Relaxed point defects in KTbPdO3 (C2/m)

Each is one defect in a periodic cell, named by the atoms that it adds and removes. Nearby atoms may have rearranged, and its site needn't be the most stable one. Unless it was free, the lattice is the bulk crystal's, which may come from another functional.

Tb in place of one O atom (K12O35Pd12Tb13, charge +5), loosely relaxed in r2SCAN:
72
Lattice="4.6251 -5.8324 7.1158 4.6251 5.8324 7.1158 -8.3211 -5.8324 7.0322" pbc="T T T"
O -0.234 0.019 1.592
O 1.552 -2.022 2.527
Tb 0.895 0.015 3.508
O -3.272 -1.954 4.418
O -1.313 -3.887 4.841
Pd -1.255 -1.862 5.016
O 0.816 -1.588 5.45
O 0.845 1.543 5.45
Tb 2.215 -0.045 6.134
K -3.497 -3.718 6.568
K 2.853 -2.792 6.738
K 2.967 2.681 6.726
K -6.38 -5.821 7.229
K -0.177 -3.922 7.502
K -0.354 0.019 7.533
O 2.232 -0.071 8.322
O -4.253 -1.882 8.662
O 2.176 -3.956 8.814
O 2.213 3.965 8.766
Pd 4.159 -0.035 8.949
Pd 4.177 -3.874 9.113
Pd -2.289 -1.973 9.084
Pd 4.2 3.899 9.067
Pd -2.222 -5.834 9.156
O -2.197 0 9.162
O -2.554 -3.907 9.283
O 4.023 1.943 9.264
O 4.01 -1.952 9.465
O -0.299 -5.811 9.716
O 6.169 -3.787 9.661
O -0.318 -2.032 9.689
O -0.304 2.013 9.73
O 6.076 -0.006 9.767
Tb 1.878 -5.841 9.976
Tb 1.911 2.02 10.144
Tb -4.668 -8.062 10.202
Tb -4.656 -3.589 10.187
Tb 1.844 -2.03 10.167
Tb -0.872 0.011 11.035
O -5.154 -5.818 11.06
Tb 5.462 1.814 11.07
Tb -0.883 -7.799 11.192
Tb -0.924 -3.862 11.175
Tb 5.505 -1.808 11.179
O 1.344 -0.052 11.386
O 3.399 -5.823 11.59
O 1.354 -3.823 11.562
O -3.009 0.03 11.763
Pd -3.221 -5.843 11.936
Pd -3.205 -9.71 12.082
Pd 3.373 -3.955 12.111
O -3.433 -3.866 12.135
Pd -3.163 -1.906 12.055
Pd 3.261 -0.035 12.149
O -3.596 -7.772 12.238
O -1.282 -5.846 12.445
O 3.558 -2.005 12.371
O -1.239 -9.636 12.49
O -1.204 -1.979 12.46
O 5.228 0.063 12.556
K 7.57 -0.016 13.645
K 1.079 -5.817 13.675
K 1.141 -2.105 13.724
K -1.973 -3.939 14.529
K -1.998 -7.734 14.55
K 4.499 -1.919 14.745
O 0.384 -3.931 15.787
Pd 2.346 -3.855 16.231
O 2.096 -1.927 16.496
Tb 0.091 -5.822 17.093
O -0.596 -4.019 18.549
O -0.564 -7.643 18.569

Tb in place of one O atom (K12O35Pd12Tb13, charge +2, atomic moments summing to 1 μB), loosely relaxed in r2SCAN:
72
Lattice="4.6251 -5.8324 7.1158 4.6251 5.8324 7.1158 -8.3211 -5.8324 7.0322" pbc="T T T"
Pd -0.239 -1.717 2.133
O 1.629 -1.89 2.881
O 1.631 1.886 2.879
Tb 1.047 -0.001 4.244
O -1.455 -3.865 4.975
Pd -1.446 -1.891 5.004
O 0.509 -1.917 5.553
K -3.56 -3.751 6.71
K 2.924 -1.96 6.764
K 2.926 1.963 6.77
K -6.07 -5.843 7.424
Tb 4.04 -5.816 7.441
K -0.109 -3.848 7.54
K -0.149 0.001 7.559
O 2.557 -4.402 8.269
O -4.279 -1.925 8.75
O 2.201 0.001 8.764
O -4.195 -5.836 8.854
Pd -2.239 -5.833 9.089
Pd -2.285 -1.926 9.107
Pd 4.381 -4.11 9.263
O -2.3 -3.882 9.282
Pd 4.16 0.002 9.273
O 4.038 -1.983 9.377
O -2.441 -0.001 9.43
O 4.032 1.988 9.39
O -0.298 -5.832 9.675
O -0.319 -1.934 9.708
O -0.32 1.933 9.707
Tb 1.842 -5.83 9.964
O 6.098 -0.002 10.015
Tb -4.501 -7.795 10.173
Tb -4.498 -3.88 10.179
Tb 1.856 -1.82 10.188
Tb 1.851 1.816 10.195
Tb -0.926 -7.761 11.111
Tb -0.925 -3.902 11.115
Tb 5.399 -2.101 11.201
Tb -1.032 -0.003 11.192
Tb 5.392 2.098 11.217
O 1.304 -7.769 11.291
O 1.305 -3.891 11.299
O 1.092 -0.005 11.446
O -5.233 -2.068 11.528
O -5.128 -5.832 11.691
O 3.362 -5.829 11.671
O -3.053 -7.791 11.977
O -3.047 -3.878 11.988
Pd 3.184 -3.933 12.123
O 3.191 -1.957 12.078
Pd -3.268 -9.712 12.197
Pd -3.172 -5.835 12.24
Pd -3.266 -1.957 12.199
Pd 2.944 0.004 12.277
O -1.28 -9.788 12.549
O -1.167 -5.836 12.515
O -1.279 -1.881 12.551
O 5.14 -3.911 12.667
O 4.734 0.018 12.762
K 6.872 -0.022 12.85
K 1.1 -5.832 13.763
K 1.071 -2.079 13.821
K -2 -7.784 14.649
K 4.518 -1.977 14.649
K -2.002 -3.892 14.653
O 7.19 -1.408 15.371
O 0.345 -3.911 15.866
Pd 2.34 -3.91 16.222
O 2.327 -1.954 16.387
Tb -0.011 -5.835 17.187
O -0.613 -3.777 18.651
O 1.066 -5.835 19.382

Tb in place of one O atom (K12O35Pd12Tb13, charge +4, atomic moments summing to 0.8 μB), loosely relaxed in r2SCAN:
72
Lattice="4.6251 -5.8324 7.1158 4.6251 5.8324 7.1158 -8.3211 -5.8324 7.0322" pbc="T T T"
O -0.185 0.022 1.572
O 1.559 -2.013 2.533
Tb 0.902 0.018 3.514
O -3.26 -1.961 4.41
O -1.301 -3.889 4.836
Pd -1.256 -1.864 5.014
O 0.801 -1.596 5.464
O 0.835 1.547 5.466
Tb 2.185 -0.049 6.149
K -3.497 -3.732 6.567
K 2.832 -2.803 6.73
K 2.979 2.674 6.717
K -6.327 -5.82 7.224
K -0.211 -3.962 7.53
K -0.368 0.023 7.554
O 2.228 -0.057 8.332
O -4.26 -1.897 8.646
O 2.177 -3.97 8.804
O 2.216 3.976 8.752
Pd 4.158 -0.034 8.95
Pd -2.375 -5.842 9.058
Pd 4.182 -3.879 9.101
Pd -2.287 -1.965 9.053
Pd 4.207 3.909 9.054
O -2.26 0.002 9.153
O 4.027 1.95 9.257
O -2.487 -3.884 9.355
O -2.471 -7.782 9.463
O 4 -1.956 9.462
O 6.173 -3.787 9.671
O -0.309 -2.014 9.664
O -0.294 1.996 9.715
O -0.324 -5.815 9.809
O 6.076 -0.008 9.758
Tb 1.845 -5.84 9.986
Tb 1.908 2.024 10.141
Tb -4.631 -8.028 10.189
Tb -4.613 -3.619 10.167
Tb 1.831 -2.043 10.173
Tb -0.88 0.014 11.013
O -5.172 -5.812 11.11
Tb -0.957 -3.913 11.142
Tb 5.476 1.817 11.059
Tb -0.9 -7.752 11.172
Tb 5.521 -1.815 11.166
O 1.348 -0.055 11.38
O 3.398 -5.823 11.585
O 1.369 -3.821 11.559
O -3.006 0.035 11.762
Pd -3.242 -5.846 11.991
Pd -3.204 -9.707 12.084
Pd 3.38 -3.954 12.113
O -3.407 -3.862 12.125
Pd -3.153 -1.899 12.052
Pd 3.273 -0.039 12.139
O -3.612 -7.775 12.258
O -1.197 -1.972 12.445
O 3.58 -2.007 12.378
O -1.238 -9.635 12.484
O -1.304 -5.852 12.499
O 5.243 0.064 12.547
K 7.586 -0.022 13.637
K 1.076 -5.814 13.67
K 1.14 -2.096 13.72
K -1.965 -3.924 14.526
K -1.995 -7.747 14.552
K 4.465 -1.879 14.778
O 0.374 -3.91 15.777
Pd 2.344 -3.857 16.212
Tb 0.111 -5.822 17.079
O -0.591 -4.009 18.535
O -0.553 -7.655 18.556

Tb in place of one K atom (K11O36Pd12Tb13, charge +2), loosely relaxed in r2SCAN:
72
Lattice="4.6251 -5.8324 7.1158 4.6251 5.8324 7.1158 -8.3211 -5.8324 7.0322" pbc="T T T"
O -0.134 -0.003 1.656
Tb 0.998 -0.001 3.898
Pd -1.388 -1.886 4.942
O -1.34 -3.864 5.046
O 0.608 -1.896 5.283
O -6.016 -4.229 5.89
K -3.536 -3.728 6.628
K 2.912 -1.897 6.629
K 2.908 1.901 6.634
Tb -6.508 -5.83 7.537
K -0.144 -3.788 7.484
K -0.129 -0.001 7.513
O -4.367 -5.82 8.513
O -4.246 -1.844 8.726
O 2.203 -3.885 8.755
O 2.168 0.002 8.786
O 2.2 3.878 8.76
Pd -2.362 -5.837 8.95
Pd 4.217 -3.901 9.022
Pd 4.216 3.895 9.026
O -2.329 -3.87 9.099
Pd 4.164 0.001 9.137
Pd -2.295 -1.873 9.211
O -6.696 -7.651 9.367
O -6.696 -4.014 9.378
O 4.092 -1.973 9.422
O 4.091 1.971 9.443
O -0.396 -5.848 9.639
O -2.415 0.001 9.762
O 6.131 -0.002 9.767
O -0.356 -1.945 9.942
O -0.357 1.954 9.937
Tb -4.54 -7.865 9.993
Tb 1.857 -5.836 9.983
Tb -4.534 -3.809 10.011
Tb 1.89 -1.951 10.173
Tb 1.889 1.947 10.186
Tb -0.946 -7.665 10.996
Tb -0.952 -4 11.009
Tb 5.469 -1.92 11.227
Tb 5.471 1.911 11.242
O -5.167 -5.833 11.406
Tb -0.886 0.001 11.381
O 1.234 -7.712 11.504
O 1.237 -3.964 11.498
O 3.39 -5.837 11.575
O 1.265 0.005 11.591
O -3.072 -7.851 11.795
O -3.076 -3.819 11.826
Pd -3.218 -5.838 12.046
Pd 3.236 -3.955 12.06
O 3.268 -1.972 12.117
Pd 3.192 -0.002 12.188
Pd -3.292 -9.799 12.28
Pd -3.295 -1.865 12.286
O -1.238 -5.841 12.447
O 5.232 -3.939 12.4
O 5.162 -0.009 12.515
O -1.394 -1.601 13.007
K 1.062 -5.836 13.731
K 1.078 -2.109 13.713
K 7.235 -0.004 13.914
K -1.948 -7.709 14.568
K -1.951 -3.965 14.57
K 4.474 -2.061 14.585
O 0.377 -4.01 15.843
O 2.222 -1.976 16.125
Pd 2.328 -3.959 16.335
Tb -0.051 -5.837 17.294
O -0.596 -7.81 18.586
O -0.595 -3.862 18.585
O 1.155 -5.83 19.957

Tb in place of one Pd atom (K12O36Pd11Tb13, charge +1), loosely relaxed in r2SCAN:
72
Lattice="4.6251 -5.8324 7.1158 4.6251 5.8324 7.1158 -8.3211 -5.8324 7.0322" pbc="T T T"
O -0.494 0 2.252
O 1.539 -1.933 2.643
O 1.539 1.931 2.643
Tb 0.865 0.002 4.106
O -1.339 -3.891 4.799
Pd -1.435 -1.956 5.08
O 0.546 -1.969 5.422
K -3.555 -3.918 6.631
K 2.721 -2.235 6.716
K 2.722 2.237 6.718
K -6.582 -5.838 7.464
K -0.162 -3.934 7.544
K -0.127 -0.004 7.492
O 2.259 -0.001 8.625
O -4.232 -1.985 8.725
O -4.261 -5.832 8.75
O 2.209 -3.915 8.754
O 2.209 3.916 8.755
Pd 4.25 -0.001 8.897
Pd -2.278 -5.832 9.134
Pd 4.2 -3.894 9.108
Pd -2.255 -1.967 9.075
Pd 4.2 3.893 9.109
O -2.35 0 9.169
O 4.131 -1.93 9.264
O 4.13 1.929 9.264
O -2.355 -3.893 9.416
O 6.179 0.002 9.638
O -0.292 -1.937 9.688
O -0.293 1.937 9.689
O -0.313 -5.832 9.758
Tb -4.582 -7.746 10.146
Tb 1.887 -5.832 10.144
Tb -4.582 -3.92 10.144
Tb 1.884 -1.951 10.093
Tb 1.883 1.95 10.094
Tb -0.964 0.001 11.088
Tb -0.964 -7.752 11.229
Tb -0.963 -3.909 11.228
Tb 5.505 -1.939 11.155
Tb 5.505 1.942 11.156
O -5.219 -5.833 11.545
O 1.255 0 11.485
O 1.235 -7.795 11.558
O 1.235 -3.867 11.559
O 3.287 -1.939 11.914
O 3.261 -5.831 12.022
Pd -3.268 -9.718 12.116
O -3.246 -7.749 12.076
O -3.247 -3.915 12.074
Pd -3.269 -1.946 12.115
Pd 3.191 -3.873 12.196
Pd 3.209 0.001 12.154
O -1.281 -9.725 12.501
O 5.172 -3.861 12.538
O -1.282 -1.939 12.501
O 5.2 0.001 12.504
O -1.312 -5.831 12.557
Tb -3.445 -5.832 12.905
K 1.068 -1.909 13.748
K 1.063 -5.827 13.762
K 7.538 0.002 13.759
K -1.844 -8.054 14.68
K -1.844 -3.615 14.679
K 4.463 -1.904 14.661
O 0.393 -3.846 15.841
Pd 2.369 -3.866 16.192
O 2.27 -1.94 16.533
Tb 0.072 -5.833 17.121
O -0.618 -7.772 18.616
O -0.618 -3.891 18.617
O 1.45 -5.832 18.97

Pd in place of one O atom (K12O35Pd13Tb12, charge +2), loosely relaxed in r2SCAN:
72
Lattice="4.6251 -5.8324 7.1158 4.6251 5.8324 7.1158 -8.3211 -5.8324 7.0322" pbc="T T T"
O 1.544 -1.805 2.687
O 1.542 1.808 2.69
Tb 1 0 4.127
O -1.227 0 4.704
O -1.431 -3.885 4.836
Pd -1.414 -1.929 5.028
O 0.548 -1.998 5.451
K -3.493 -3.682 6.639
K 2.848 -2.005 6.749
K 2.846 2.013 6.747
Pd -8.118 -5.829 7.088
K -5.485 -5.833 7.072
K -0.109 -0.004 7.456
K -0.199 -3.849 7.566
O 2.23 -4.021 8.77
O -4.29 -2.021 8.785
O 2.179 0.001 8.818
O 2.23 4.021 8.769
O -4.215 -5.833 9.074
Pd 4.223 -4.166 9.123
Pd -2.306 -1.943 9.142
Pd 4.176 0 9.12
Pd 4.225 4.169 9.12
Pd -2.252 -5.834 9.198
O 4.115 -2.027 9.305
O 4.118 2.028 9.302
O -2.349 -7.794 9.482
O -2.348 -3.874 9.483
O -0.297 -5.834 9.701
O -0.317 -1.905 9.691
O 6.144 -0.002 9.699
O -0.317 1.903 9.69
Tb 1.796 -5.833 10.138
Tb 1.894 -1.99 10.092
Tb 1.895 1.994 10.083
Tb -4.59 -7.799 10.201
Tb -4.591 -3.869 10.201
Tb -0.893 0 10.952
Tb 5.46 -1.955 11.183
Tb 5.459 1.958 11.182
Tb -0.979 -7.771 11.255
Tb -0.979 -3.892 11.256
O 1.229 -7.756 11.553
O 1.23 -3.907 11.554
O 1.127 -0.009 11.64
O -5.24 -5.833 11.737
O 3.207 -1.947 11.961
Pd 3.212 -3.905 12.146
Pd -3.286 -9.783 12.234
O -3.264 -7.808 12.154
Pd -3.278 -5.832 12.247
O -3.274 -3.855 12.154
Pd -3.287 -1.881 12.236
Pd 3.075 0.001 12.177
O 5.021 0.005 12.394
O -1.291 -9.704 12.494
O -1.291 -5.831 12.541
O -1.292 -1.965 12.496
O 5.174 -3.838 12.567
K 1.034 -5.832 13.667
K 1.136 -2.148 13.755
K 6.887 0.004 13.823
K -1.996 -7.871 14.669
K -1.997 -3.798 14.667
K 4.425 -1.987 14.68
O 0.335 -3.814 15.898
O 2.129 -5.835 15.981
Pd 2.319 -3.894 16.256
Tb -0.014 -5.834 17.095
O -0.642 -7.701 18.695
O -0.642 -3.961 18.692
O 1.537 -5.832 18.823

Pd in place of one O atom (K12O35Pd13Tb12, charge +1, atomic moments summing to 1 μB), loosely relaxed in r2SCAN:
72
Lattice="4.6251 -5.8324 7.1158 4.6251 5.8324 7.1158 -8.3211 -5.8324 7.0322" pbc="T T T"
O 1.549 -1.815 2.692
O 1.548 1.818 2.695
Tb 0.997 0.001 4.105
O -1.229 0.001 4.711
O -1.43 -3.882 4.855
Pd -1.417 -1.924 5.044
O 0.549 -1.995 5.46
K -3.499 -3.688 6.638
K 2.868 -2.012 6.748
K 2.867 2.017 6.747
Pd -8.112 -5.828 7.141
K -5.505 -5.834 7.071
K -0.106 -0.003 7.456
K -0.191 -3.847 7.565
O 2.222 -4.016 8.769
O -4.291 -2.02 8.772
O 2.166 0 8.834
O 2.222 4.016 8.769
O -4.21 -5.833 9.061
Pd 4.22 -4.153 9.137
Pd -2.302 -1.94 9.124
Pd 4.222 4.153 9.136
Pd -2.246 -5.834 9.184
Pd 4.165 -0.001 9.151
O 4.106 -2.025 9.316
O 4.108 2.024 9.313
O -2.343 -7.795 9.459
O -2.341 -3.873 9.46
O -0.292 -5.833 9.698
O -0.314 -1.899 9.681
O 6.141 -0.002 9.709
O -0.314 1.898 9.681
Tb 1.81 -5.833 10.128
Tb 1.899 -1.993 10.097
Tb 1.9 1.995 10.09
Tb -4.583 -7.8 10.21
Tb -4.582 -3.868 10.209
Tb -0.901 0 10.958
Tb 5.455 -1.956 11.177
Tb 5.454 1.958 11.175
Tb -0.991 -7.768 11.251
Tb -0.991 -3.895 11.251
O 1.225 -7.753 11.561
O 1.225 -3.91 11.561
O -5.246 -5.834 11.736
O 1.122 -0.007 11.653
O 3.206 -1.949 11.978
O -3.25 -7.802 12.131
O -3.26 -3.861 12.13
Pd -3.281 -9.779 12.204
Pd 3.208 -3.908 12.16
Pd -3.281 -1.884 12.205
Pd 3.07 0.001 12.194
Pd -3.287 -5.831 12.273
O 5.019 0.005 12.405
O -1.279 -9.703 12.482
O -1.292 -5.83 12.55
O -1.279 -1.965 12.483
O 5.175 -3.839 12.575
K 1.033 -5.832 13.663
K 1.129 -2.141 13.754
K 6.913 0.001 13.807
K -2.018 -7.877 14.668
K -2.019 -3.793 14.668
K 4.433 -1.99 14.68
O 0.333 -3.815 15.887
O 2.121 -5.834 15.974
Pd 2.322 -3.895 16.24
Tb -0.013 -5.834 17.108
O -0.646 -7.706 18.682
O -0.647 -3.957 18.68
O 1.538 -5.832 18.825

Pd in place of one K atom (K11O36Pd13Tb12, charge +1), loosely relaxed in r2SCAN:
72
Lattice="4.6251 -5.8324 7.1158 4.6251 5.8324 7.1158 -8.3211 -5.8324 7.0322" pbc="T T T"
O -0.548 -0.069 2.273
O 1.561 1.638 2.562
O 1.512 -2.091 2.717
Tb 0.909 -0.14 4.037
O -1.201 -0.005 4.916
Pd -1.409 -1.972 5.036
O 0.575 -2.045 5.461
O -5.922 -4.332 5.707
K -3.475 -3.767 6.547
K 2.762 1.884 6.629
K 2.933 -1.986 6.713
K -0.011 -0.075 7.405
K -0.078 -3.909 7.522
Pd -6.195 -4.696 7.688
O -4.437 -5.659 8.612
O 2.288 -3.885 8.726
O -4.247 -1.867 8.698
O 2.18 3.899 8.728
O 2.217 -0.114 8.761
O 3.965 1.887 8.899
Pd -2.374 -5.763 8.96
Pd 4.26 -3.951 9.068
Pd -2.258 -1.914 9.081
O -1.959 0.026 9.071
Pd 4.174 3.825 9.126
Pd 4.183 -0.035 9.192
O -2.428 -3.844 9.391
O 4.217 -1.989 9.524
O -0.39 -5.863 9.661
O -0.285 -2.036 9.705
O 6.148 0.065 9.822
Tb 1.871 1.917 10.007
Tb 1.921 -5.857 10.127
Tb -4.587 -3.829 10.135
Tb -4.594 -7.866 10.172
Tb 1.889 -1.985 10.161
Tb -0.938 -7.633 11.024
Tb -0.928 -0.104 11.135
Tb -0.946 -3.907 11.162
Tb 5.548 1.93 11.188
Tb 5.496 -1.83 11.353
O 1.24 -7.71 11.536
O -5.199 -6.008 11.499
O 1.239 -4.005 11.482
O 1.247 0.042 11.489
O 3.317 1.923 11.758
O -2.976 -7.855 12.025
Pd -3.235 -5.888 12.117
O -3.511 -3.947 12.12
Pd 3.208 -3.883 12.132
Pd -3.284 -1.987 12.077
Pd 3.178 -0.001 12.159
Pd -3.212 -9.852 12.294
O 2.895 -1.947 12.252
O -1.31 -2.05 12.411
O -1.257 -5.765 12.501
O 5.18 -3.81 12.462
O 5.168 -0.016 12.628
K 1.123 -5.774 13.722
K 7.622 -0.084 13.824
K 0.823 -1.842 13.853
K -1.948 -7.475 14.592
K -1.998 -3.77 14.556
K 4.413 -1.944 14.639
O 0.348 -3.964 15.82
Pd 2.324 -3.879 16.238
O 2.104 -1.909 16.374
O 4.256 -3.764 16.958
Tb 0.023 -5.835 17.098
O -0.649 -7.763 18.571
O -0.533 -3.852 18.659
O 1.432 -5.903 18.833

Pd in place of one Tb atom (K12O36Pd13Tb11, charge -1), loosely relaxed in r2SCAN:
72
Lattice="4.6251 -5.8324 7.1158 4.6251 5.8324 7.1158 -8.3211 -5.8324 7.0322" pbc="T T T"
O -0.448 0.106 2.677
O 1.552 -1.775 2.768
Pd 1.171 0.005 3.944
Pd -1.468 -2.015 5.135
O 0.666 1.659 5.132
O 0.426 -2.29 5.716
K 2.794 -1.857 6.487
K -3.582 -3.901 6.623
K 2.854 1.927 6.621
K -0.073 -0.1 7.357
K -6.637 -5.74 7.563
K -0.13 -4.02 7.606
O -4.26 -5.835 8.662
O 2.213 0.122 8.718
O 2.215 -4.026 8.842
O -4.243 -1.9 8.751
O 3.89 -1.919 8.804
O 2.247 3.952 8.786
Pd -2.28 -5.821 9.063
Pd -2.261 -1.939 9.071
Pd 4.193 0.02 9.086
Pd 4.217 -3.841 9.157
O -2.418 -3.886 9.307
O 4.28 1.997 9.348
Pd 4.221 4.008 9.267
O -2.316 0.005 9.354
O -0.329 -5.828 9.745
O -0.299 -1.987 9.704
O 6.185 -0.077 9.714
O -0.296 1.962 9.685
Tb 1.907 -1.983 10.037
Tb -4.555 -7.726 10.071
Tb -4.633 -3.893 10.062
Tb 1.916 1.986 10.061
Tb 1.866 -5.842 10.293
Tb 5.597 -1.921 11.005
Tb -0.961 -7.792 11.114
Tb -0.965 -3.863 11.161
Tb -0.941 -0.021 11.176
Tb 5.464 1.959 11.304
O 1.195 -7.835 11.517
O -5.137 -5.821 11.451
O 1.248 -0.132 11.541
O 1.241 -3.813 11.585
O 3.481 -2.052 11.769
O -3.168 -7.76 11.898
O 3.175 1.865 11.919
O -3.203 -3.869 11.951
Pd 3.279 -4.01 12.115
Pd 3.222 -0.1 12.142
Pd -3.27 -9.702 12.162
Pd -3.242 -5.812 12.216
Pd -3.278 -1.936 12.205
O 2.825 -5.897 12.384
O -1.277 -9.732 12.5
O -1.253 -5.801 12.508
O -1.287 -1.931 12.547
O 5.213 -0.022 12.538
K 1.096 -1.991 13.705
K 7.509 0.022 13.838
K 0.89 -5.811 13.917
K -1.948 -7.698 14.495
K -1.976 -3.843 14.624
K 4.542 -1.924 14.597
O 0.363 -3.879 15.851
Pd 2.371 -3.896 16.17
O 2.302 -1.942 16.333
O -2.093 -9.328 16.503
Tb 0.068 -5.801 17.22
O -0.612 -3.874 18.629
O -0.614 -7.783 18.681
O 1.41 -5.821 19.101

One O vacancy (K12O35Pd12Tb12), relaxed in r2SCAN:
71
Lattice="4.6251 -5.8324 7.1158 4.6251 5.8324 7.1158 -8.3211 17.4973 7.0322" pbc="T T T"
Pd -0.431 1.591 2.048
O 1.537 -1.758 2.675
O 1.537 1.758 2.675
Tb 0.851 3.868 4.037
Tb 0.965 0 4.167
O -1.36 7.779 4.829
Pd -1.441 5.832 5.082
O 0.549 5.832 5.407
O 0.569 1.976 5.49
K 2.836 5.832 6.582
K -3.583 11.665 6.623
K 2.912 -2.007 6.699
K 2.912 2.007 6.699
K -0.106 3.918 7.52
K -0.106 7.747 7.52
O 2.214 4.07 8.75
O 2.214 7.595 8.75
O -4.266 13.632 8.683
O 2.208 0 8.752
Pd -2.264 9.707 9.016
Pd -2.264 13.623 9.016
Pd 4.185 0 9.142
Pd 4.194 4.242 9.164
O -2.341 11.665 9.22
O 4.141 -2.048 9.26
O 4.141 2.048 9.26
O -2.352 7.774 9.326
O 6.155 0 9.738
O -0.351 5.832 9.746
O -0.298 9.7 9.681
O -0.298 13.629 9.681
Tb 1.933 1.987 10.074
Tb 1.804 5.832 10.147
Tb 1.933 9.678 10.074
Tb -4.572 15.566 10.093
Tb -0.953 11.665 11.099
Tb 5.476 1.964 11.153
Tb -0.979 7.79 11.181
Tb -0.979 15.54 11.181
O 1.233 11.665 11.538
O -5.248 13.626 11.482
O 1.235 3.88 11.573
O 1.235 7.785 11.573
O -5.196 17.497 11.612
O -3.203 11.665 11.847
O 3.33 5.832 11.915
O 3.265 9.719 11.944
O -3.195 15.551 11.967
O -3.195 19.443 11.967
Pd 3.206 3.893 12.22
Pd 3.206 7.772 12.22
Pd -3.286 13.597 12.167
Pd -3.254 17.497 12.242
O -1.293 9.746 12.514
O -1.293 13.583 12.514
O 5.194 3.857 12.606
O -1.262 17.497 12.558
K 1.037 9.727 13.717
K 1.037 13.603 13.717
K -1.874 11.665 14.548
K -1.996 15.498 14.629
K -1.996 19.497 14.629
K 4.532 5.832 14.653
O 0.365 11.665 15.825
O 0.359 15.53 15.799
Pd 2.346 11.665 16.168
O 2.273 9.724 16.441
Tb 0.044 17.497 17.133
Tb 0.053 13.597 17.208
O -0.623 15.536 18.598
Pd 1.339 15.565 19.282
